Relaxed point defects in SrCa2MoO6 (P-1)

Each is one defect in a periodic cell, named by the atoms that it adds and removes. Nearby atoms may have rearranged, and its site needn't be the most stable one. Unless it was free, the lattice is the bulk crystal's, which may come from another functional.

One O vacancy (Ca16Mo8O47Sr8, net moment 2 μB), relaxed in r2SCAN:
79
Lattice="6.3451 6.4798 6.4011 6.5235 -6.8118 6.5524 13.409 -13.3543 -0.0961" pbc="T T T"
O 2.86 -2.821 1.459
Ca 2.736 -0.474 1.511
Ca 9.511 -7.198 1.61
O 13.832 -13.788 1.72
O 7.113 -7.145 1.811
O 10.286 -5.311 2.697
Ca 12.87 -11.792 2.787
Ca 6.163 -5.12 2.817
O 11.816 -9.668 2.876
O 5.105 -2.944 2.942
Mo 16.523 -10.125 3.123
Mo 9.859 -3.471 3.134
Mo 16.665 -16.693 3.183
Mo 9.992 -10.102 3.25
O 14.6 -10.47 3.522
O 7.998 -3.901 3.529
O 16.197 -14.844 3.594
Ca 13.624 -8.383 3.556
O 9.555 -8.276 3.739
Ca 6.982 -1.747 3.661
O 12.645 -6.419 4.631
O 5.88 0.115 4.563
O 16.929 -10.975 4.766
Ca 10.311 -6.4 4.833
Ca 17.037 -13.289 4.992
O 10.254 -3.975 4.965
O 13.278 -2.082 5.78
O 6.57 4.612 5.837
O 13.438 -8.656 5.878
Sr 14.724 -3.996 5.927
Sr 14.731 -10.743 5.973
O 14.994 -6.449 6.042
Sr 8.1 -4.066 6.047
O 6.814 -2.016 5.997
O 8.33 0.302 6.04
Sr 8.037 2.689 5.985
O 8.301 -6.5 6.126
O 15.033 -13.175 6.222
Mo 19.671 -6.947 6.285
Mo 19.847 -13.553 6.389
Mo 13.141 -6.864 6.445
Mo 12.997 -0.291 6.382
O 17.826 -7.393 6.573
Sr 18.069 -9.87 6.705
O 11.137 -0.744 6.705
O 11.271 -7.246 6.819
Sr 18.245 -16.418 6.916
O 17.947 -14.042 6.851
O 19.513 -11.753 6.913
Sr 11.543 -9.716 6.948
Sr 11.432 -3.18 6.924
O 19.578 -18.438 7.01
O 12.834 -11.771 7.072
O 12.883 -5.069 7.059
O 15.946 -9.802 7.873
O 15.885 -3.112 7.851
Ca 15.968 -7.357 8.004
Ca 9.225 -0.347 7.999
O 9.523 -4.5 8.197
O 20.382 -13.865 8.297
O 13.648 -7.296 8.262
O 16.737 -5.468 9.135
Ca 19.298 -11.988 9.216
O 10.057 1.307 9.183
O 18.226 -9.862 9.288
Ca 12.82 -5.317 9.362
O 11.585 -3.292 9.428
O 22.708 -15.092 9.846
O 21.165 -10.686 9.913
Ca 20.037 -8.605 10.029
O 14.48 -4.033 10.042
O 15.978 -8.451 10.146
Ca 13.354 -1.961 10.1
O 19.101 -6.642 11.088
O 12.331 0.042 11.1
Ca 23.42 -13.217 11.197
Ca 16.736 -6.581 11.287
O 23.4 -10.762 11.371
O 16.748 -4.17 11.437
